Relaxed structures from a DFT study of interstitial H in a stack of amorphous Al2O3 between Mo(110) electrodes

They can include metastable forms and reference structures, such as a clean host or a free molecule. Learned potentials proposed many of the starting structures, and made any amorphous part.

A periodic cell (Al66HMo80O99), relaxed in HSE06:
246
Lattice="10.3305 0 0 -0.961 10.8722 0 0.2817 -0.5914 27.2371" pbc="T T T"
Mo 3.21 8.18 0.048
Mo 0.577 8.97 0.02
Mo 8.301 9.532 0.022
Mo 1.254 0.704 0.057
Mo 8.939 1.395 0.09
Mo 3.629 2.779 0.109
Mo 8.737 4.181 0.051
Mo 6.1 4.954 0.133
Mo 0.819 6.121 0.108
Mo 8.533 6.847 0.082
Mo 5.446 10.535 0.078
Mo 7.024 8.628 2.134
Mo 7.772 0.495 2.202
Mo 5.093 1.17 2.21
Mo 2.487 1.805 2.169
Mo -0.142 2.499 2.209
Mo 7.516 3.159 2.217
Mo 4.886 3.882 2.187
Mo 2.265 4.521 2.209
Mo -0.352 5.162 2.2
Mo 7.298 5.929 2.21
Mo 4.63 6.591 2.222
Mo 2.004 7.206 2.199
Mo -0.638 7.917 2.218
Mo 4.371 9.324 2.166
Mo 1.756 9.951 2.166
Mo -0.867 10.641 2.223
Mo 3.922 0.128 4.404
Mo 1.295 0.761 4.437
Mo 8.959 1.465 4.428
Mo 6.325 2.161 4.41
Mo 3.672 2.83 4.436
Mo 1.046 3.476 4.386
Mo 8.726 4.193 4.429
Mo 6.076 4.871 4.429
Mo 3.444 5.532 4.417
Mo 0.805 6.22 4.417
Mo 8.477 6.917 4.386
Mo 5.829 7.605 4.419
Mo 3.193 8.285 4.432
Mo 0.58 8.93 4.425
Mo 8.234 9.633 4.441
Mo 5.6 10.309 4.409
Mo 5.143 1.113 6.625
Mo -0.139 2.496 6.634
Mo 7.559 3.197 6.638
Mo 2.257 4.562 6.649
Mo -0.376 5.18 6.57
Mo 7.265 5.889 6.629
Mo 4.658 6.622 6.622
Mo -0.624 7.921 6.639
Mo 7.014 8.64 6.633
Mo 4.392 9.286 6.648
Mo -0.872 10.649 6.612
Mo 7.777 0.47 6.662
Mo 2.49 1.823 6.66
Mo 4.901 3.848 6.677
Mo 2.003 7.234 6.659
Mo 1.761 9.939 6.678
Mo 8.539 6.876 8.638
Mo 9.157 1.463 8.743
Mo 3.38 5.442 8.744
Mo 3.888 0.111 8.794
Mo 3.723 2.768 8.79
Mo 0.948 3.624 8.838
Mo 8.79 4.226 8.823
Mo 5.762 7.556 8.758
Mo 0.524 8.992 8.754
Mo 1.356 0.71 8.883
Mo 6.269 2.117 8.886
Mo 5.976 4.953 8.852
Mo 0.672 6.287 8.927
Mo 3.205 8.115 8.86
Mo 8.238 9.597 8.945
Mo 5.633 10.418 8.886
O 7.167 3.724 9.937
O 9.789 3.031 10.215
O 2.681 4.021 10.19
O 1.37 7.696 10.349
O 4.523 7.785 10.789
O 3.98 -0.225 10.953
Al 7.85 0.514 10.989
O 1.189 0.995 10.954
Al 4.974 1.402 11.1
Al 8.243 7.74 11.114
Al 9.48 10.424 11.104
O 5.553 5.096 11.171
Al 4.464 9.545 11.195
Al 6.924 4.06 11.693
O 3.45 1.961 11.849
O 7.945 2.18 11.79
Al 5.426 6.677 11.839
Al 2.541 0.34 11.938
Al 2.566 3.435 11.863
Al 9.549 3.177 12.114
O 8.557 4.705 12.113
Al 0.848 8.02 12.057
O 0.505 9.722 12.094
O 9.093 -0.082 12.261
O 7.054 7.15 12.265
O 9.58 7.313 12.296
O 0.937 3.608 12.52
O 5.836 1.056 12.695
O 3.993 9.512 12.931
O 6.254 3.5 13.271
Al 8.983 5.93 13.311
O 3.234 4.11 13.369
Al 7.325 2.048 13.491
O 4.92 6.998 13.539
O 1.875 7.659 13.505
O 2.909 0.28 13.719
Al 4.718 0.334 13.869
O 9 2.779 13.871
Al 3.589 8.13 13.878
Al 7.91 10.409 13.967
Al 4.764 3.684 14.217
Al 1.538 4.344 14.17
O 0.197 5.657 14.163
O 7.13 8.947 14.203
Al 6.628 7.348 14.296
O 7.766 6.004 14.594
O 7.675 0.72 14.65
O 10.384 -0.186 14.914
O 4.544 2.112 15.042
Al 1.243 6.803 15.041
Al 1.828 -0.02 15.088
O 0.853 3.247 15.333
O 5.24 4.985 15.311
O 2.453 5.559 15.29
O 4.338 10.429 15.31
Al 9.417 3.082 15.557
O 3.623 7.893 15.627
Al 4.031 6.141 15.885
O 1.635 9.478 15.896
Al 6.85 -0.029 16.088
O 2.018 1.282 16.244
O 7.822 3.662 16.154
Al 6.927 5.305 16.19
O 6.388 7.155 16.316
Al 3.7 1.681 16.549
Al 9.781 0.002 16.62
Al 3.428 9.534 16.621
O 7.361 9.942 16.639
O 0.554 7.11 16.676
O 9.68 1.776 16.892
Al 1.332 2.829 17.127
O 6.705 1.253 17.296
Al 6.584 8.537 17.448
Al 0.833 8.729 17.368
O 4.193 0.333 17.519
O 0.366 4.267 17.482
O 5.099 9.554 17.521
O -0.343 10.033 17.534
Al 6.965 2.959 17.622
O 4.07 6.128 17.606
O 3.142 2.93 17.704
O 5.988 4.401 17.703
H 8.099 5.628 17.732
Al 0.502 5.85 18.041
O 2.576 8.742 18.12
Al 5.63 0.301 18.634
Al 9.453 1.957 18.702
Al 3.318 7.227 18.709
O 8.216 3.198 18.912
Al 5.192 5.457 18.882
O 9.268 0.247 19.083
O 0.769 2.346 19.115
O 1.848 6.394 19.093
O 7.207 8.43 19.126
O 0.348 8.51 19.153
O 5.495 2.11 19.294
Al 3.925 2.899 19.293
Al 8.353 4.982 19.39
Al -0.6 10.016 19.378
O 9.78 6.036 19.474
O 4.776 7.151 19.7
Al 2.058 9.675 19.744
O 3.946 4.562 19.86
O 3.669 10.248 19.946
O 1.788 0.046 19.953
O 6.858 0.22 20.021
O 6.678 5.54 20
Al 7.306 10.013 20.233
Al 0.776 7.16 20.399
Al 1.517 1.669 20.542
Al 6.371 7.455 20.53
O 3.201 2.131 20.736
Al 6.514 1.825 20.878
O 8.944 9.791 21.043
O 1.813 8.596 21.068
O 8.843 4.556 21.315
O 6.216 9.05 21.33
Al 3.272 5.143 21.418
Al 4.709 10.031 21.361
O 8.12 1.898 21.489
O 5.711 3.308 21.603
O 2.01 6.287 21.689
O -0.4 7.464 21.753
O 0.523 2.089 21.987
Al 6.265 4.976 21.968
O 7.255 6.625 22.045
O 5.412 0.837 22.148
Al 9.25 2.995 22.07
O 4.703 5.851 22.144
Al 8.944 6.112 22.137
Al 4.219 2.488 22.233
Al 2.53 7.847 22.498
Al -0.547 9.109 22.507
O 2.976 3.824 22.576
O 3.919 8.952 22.551
O 1.323 -0.287 23.397
O 8.362 8.901 23.644
Al 0.637 1.339 23.657
O 9.231 3.474 23.787
O 6.159 4.683 23.818
O 1.225 8.294 23.777
O 8.918 6.114 23.907
Al 5.477 0.697 24.045
O 4.386 2.184 23.994
Al 4.795 5.959 23.96
O 5.744 10.216 24.008
O 9.277 0.943 24.125
O 3.354 7.125 24.126
Al 7.606 7.312 24.124
O 5.859 7.383 24.108
Al 4.629 8.747 24.226
Al 2.384 3.931 24.268
Al 7.467 10.281 24.287
O 1.173 5.279 24.494
O 1.479 2.482 24.716
Al 1.469 9.872 24.724
O 3.29 10.274 24.745
O 6.694 1.927 24.782
Al 5.453 3.395 24.889
Al 9.74 4.853 24.895
Al 8.441 2.36 24.985
O 3.897 4.654 24.956
Al 1.736 6.966 24.977
O 7.77 7.439 25.977
O 4.925 8.465 26.074
O 7.498 10.147 26.052
Mo 4.148 -0.359 27.083
Mo 1.284 2.799 27.085
Mo 3.768 4.983 27.146
Mo 6.561 1.678 27.2
Mo 6.103 7.037 27.216

A periodic cell (Al66Mo80O99), relaxed in HSE06:
245
Lattice="10.3305 0 0 -0.961 10.8722 0 0.2817 -0.5914 27.2371" pbc="T T T"
Mo 3.221 8.191 0.034
Mo 8.32 9.535 0.022
Mo 1.261 0.709 0.058
Mo 8.95 1.393 0.086
Mo 3.643 2.788 0.1
Mo 8.742 4.181 0.055
Mo 6.105 4.949 0.126
Mo 0.831 6.124 0.089
Mo 8.549 6.845 0.09
Mo 5.463 10.527 0.068
Mo 7.036 8.628 2.135
Mo 7.783 0.489 2.193
Mo 5.109 1.168 2.2
Mo 2.499 1.807 2.164
Mo -0.128 2.497 2.206
Mo 7.53 3.155 2.212
Mo 4.896 3.876 2.177
Mo 2.275 4.522 2.201
Mo -0.335 5.159 2.192
Mo 7.309 5.925 2.212
Mo 4.64 6.588 2.216
Mo 2.009 7.211 2.181
Mo -0.625 7.908 2.208
Mo 4.381 9.322 2.157
Mo 1.773 9.955 2.162
Mo -0.847 10.633 2.209
Mo 3.932 0.125 4.394
Mo 1.307 0.76 4.431
Mo 8.976 1.458 4.424
Mo 6.338 2.155 4.403
Mo 3.685 2.825 4.427
Mo 1.06 3.47 4.379
Mo 8.743 4.184 4.421
Mo 6.093 4.864 4.42
Mo 3.456 5.527 4.402
Mo 0.819 6.213 4.402
Mo 8.494 6.91 4.372
Mo 5.839 7.604 4.408
Mo 3.206 8.281 4.418
Mo 0.593 8.929 4.412
Mo 8.248 9.63 4.432
Mo 5.612 10.306 4.399
Mo 5.158 1.106 6.622
Mo -0.126 2.49 6.633
Mo 7.576 3.188 6.634
Mo 2.27 4.554 6.638
Mo -0.358 5.17 6.553
Mo 7.28 5.871 6.601
Mo 4.674 6.609 6.603
Mo 2.017 7.231 6.639
Mo -0.603 7.918 6.616
Mo 7.035 8.634 6.612
Mo 4.399 9.289 6.63
Mo -0.859 10.644 6.612
Mo 7.792 0.469 6.657
Mo 2.503 1.815 6.656
Mo 4.919 3.835 6.674
Mo 1.772 9.941 6.663
Mo 8.553 6.855 8.594
Mo 3.385 5.432 8.718
Mo 5.786 7.548 8.707
Mo 0.539 8.979 8.746
Mo 3.904 0.1 8.792
Mo 9.168 1.453 8.758
Mo 3.741 2.765 8.784
Mo 0.957 3.616 8.837
Mo 8.805 4.214 8.82
Mo 5.996 4.92 8.844
Mo 3.218 8.132 8.807
Mo 1.371 0.704 8.881
Mo 6.27 2.096 8.899
Mo 0.681 6.278 8.921
Mo 8.262 9.608 8.925
Mo 5.655 10.396 8.882
O 7.202 3.697 9.934
O 9.801 3.034 10.237
O 2.703 4.025 10.183
O 1.319 7.66 10.373
O 4.414 7.754 10.68
O 3.996 -0.224 10.989
Al 7.836 0.525 11.019
O 1.193 0.984 10.97
Al 8.312 7.721 10.998
Al 4.981 1.404 11.124
O 5.546 4.978 11.146
Al 4.457 9.511 11.124
Al 9.479 10.418 11.108
Al 5.358 6.605 11.606
Al 6.932 3.97 11.698
Al 2.55 0.343 11.946
O 3.452 1.966 11.873
O 7.978 2.193 11.871
Al 2.598 3.456 11.856
O 6.961 7.249 12.028
Al 9.572 3.203 12.144
O 8.536 4.711 12.116
Al 0.807 8.008 12.058
O 0.502 9.718 12.127
O 9.086 -0.11 12.276
O 9.529 7.303 12.345
O 0.962 3.653 12.512
O 5.873 1.021 12.716
O 4.041 9.39 12.9
O 6.274 3.503 13.332
Al 8.978 5.884 13.338
O 4.902 6.909 13.317
O 3.26 4.157 13.362
O 1.846 7.596 13.499
Al 7.386 2.082 13.588
O 3.005 0.216 13.718
Al 4.808 0.115 13.781
Al 6.611 7.394 13.786
Al 3.596 7.983 13.815
O 9.033 2.889 13.968
Al 7.92 10.368 13.979
Al 1.589 4.324 14.163
O 0.136 5.581 14.242
O 7.02 8.952 14.231
Al 4.771 3.739 14.257
O 7.631 6.126 14.485
O 7.744 0.712 14.688
O 10.445 -0.29 14.893
Al 1.168 6.797 15.033
Al 1.905 -0.115 15.065
O 4.582 2.277 15.193
O 1.017 3.132 15.271
O 5.188 5.122 15.318
O 2.402 5.586 15.329
O 4.381 10.449 15.33
O 3.794 7.866 15.57
Al 9.567 3.278 15.658
O 1.672 9.355 15.875
Al 3.93 6.135 16.023
Al 6.915 -0.063 16.125
Al 6.829 5.377 16.112
O 7.917 3.865 16.211
O 2.073 1.153 16.263
Al 9.882 -0.032 16.59
Al 3.744 1.646 16.573
Al 3.513 9.469 16.624
O 0.466 7.077 16.652
O 7.45 9.926 16.681
O 9.768 1.744 16.88
O 6.718 6.936 16.956
Al 1.363 2.71 17.073
O 0.223 4.157 17.24
O 6.771 1.278 17.295
Al 0.853 8.664 17.379
O 4.241 0.281 17.539
O 5.195 9.555 17.527
Al 7.014 3.001 17.58
Al 6.711 8.539 17.599
O -0.291 9.999 17.587
O 3.116 2.885 17.724
O 6.029 4.428 17.672
O 4.005 6.171 17.73
Al 0.376 5.735 17.916
O 2.612 8.665 18.086
Al 5.695 0.345 18.642
Al 9.514 1.922 18.674
O 8.27 3.149 18.886
Al 5.271 5.489 18.878
O 1.708 6.2 19.01
Al 3.24 7.176 18.983
O 0.821 2.335 19.11
O 9.47 5.935 19.136
O 9.363 0.265 19.188
O 0.362 8.433 19.192
O 5.489 2.138 19.293
Al 3.913 2.923 19.31
O 7.309 8.567 19.289
Al -0.567 9.942 19.44
Al 2.188 9.648 19.639
Al 8.362 4.739 19.698
O 4.934 7.134 19.738
O 3.928 4.594 19.864
O 3.743 10.299 19.945
O 1.866 -0.07 20.042
O 6.912 0.304 20.057
O 6.677 5.191 20.073
Al 0.823 7.057 20.335
Al 7.373 10.133 20.354
Al 1.53 1.599 20.545
Al 6.417 7.633 20.614
O 2.357 8.17 20.605
O 3.188 2.125 20.745
Al 6.466 1.885 20.899
O 9.013 9.826 21.148
O 9.118 4.596 21.351
O 6.256 9.183 21.45
Al 4.716 10.092 21.405
O 8.064 2.092 21.5
Al 3.211 5.028 21.451
O 5.586 3.297 21.649
O -0.353 7.471 21.641
O 1.914 6.152 21.695
Al 6.149 4.979 21.913
O 7.257 6.616 21.912
O 0.533 2.033 21.998
Al 9.32 2.999 22.135
Al 8.958 6.17 22.142
O 5.389 0.853 22.188
O 4.594 5.863 22.157
Al 4.163 2.432 22.294
Al 2.639 7.728 22.387
O 3.898 8.973 22.527
O 2.917 3.752 22.632
Al -0.482 9.081 22.592
O 1.35 -0.281 23.458
O 1.228 8.314 23.526
Al 0.653 1.325 23.696
O 8.382 8.885 23.668
O 9.247 3.497 23.825
O 6.147 4.717 23.772
O 8.901 6.153 23.892
Al 4.784 5.977 23.969
O 5.863 7.406 24.038
O 5.747 10.23 24.021
Al 5.483 0.709 24.107
O 9.268 0.954 24.091
O 4.372 2.174 24.059
O 3.332 7.145 24.094
Al 7.603 7.335 24.204
Al 4.614 8.772 24.221
Al 2.363 3.943 24.334
Al 7.474 10.285 24.283
O 1.157 5.309 24.503
Al 1.5 9.815 24.731
O 3.308 10.244 24.741
O 6.707 1.957 24.763
O 1.459 2.486 24.754
Al 5.47 3.423 24.881
O 3.899 4.676 24.946
Al 9.725 4.888 24.919
Al 1.686 7.026 24.914
Al 8.45 2.364 25.003
O 7.763 7.435 25.997
O 7.521 10.141 26.04
O 4.953 8.439 26.055
Mo 4.168 -0.366 27.109
Mo 1.288 2.798 27.088
Mo 3.778 4.984 27.14
Mo 6.577 1.675 27.199
Mo 6.108 7.029 27.232
Mo 0.882 8.39 27.188
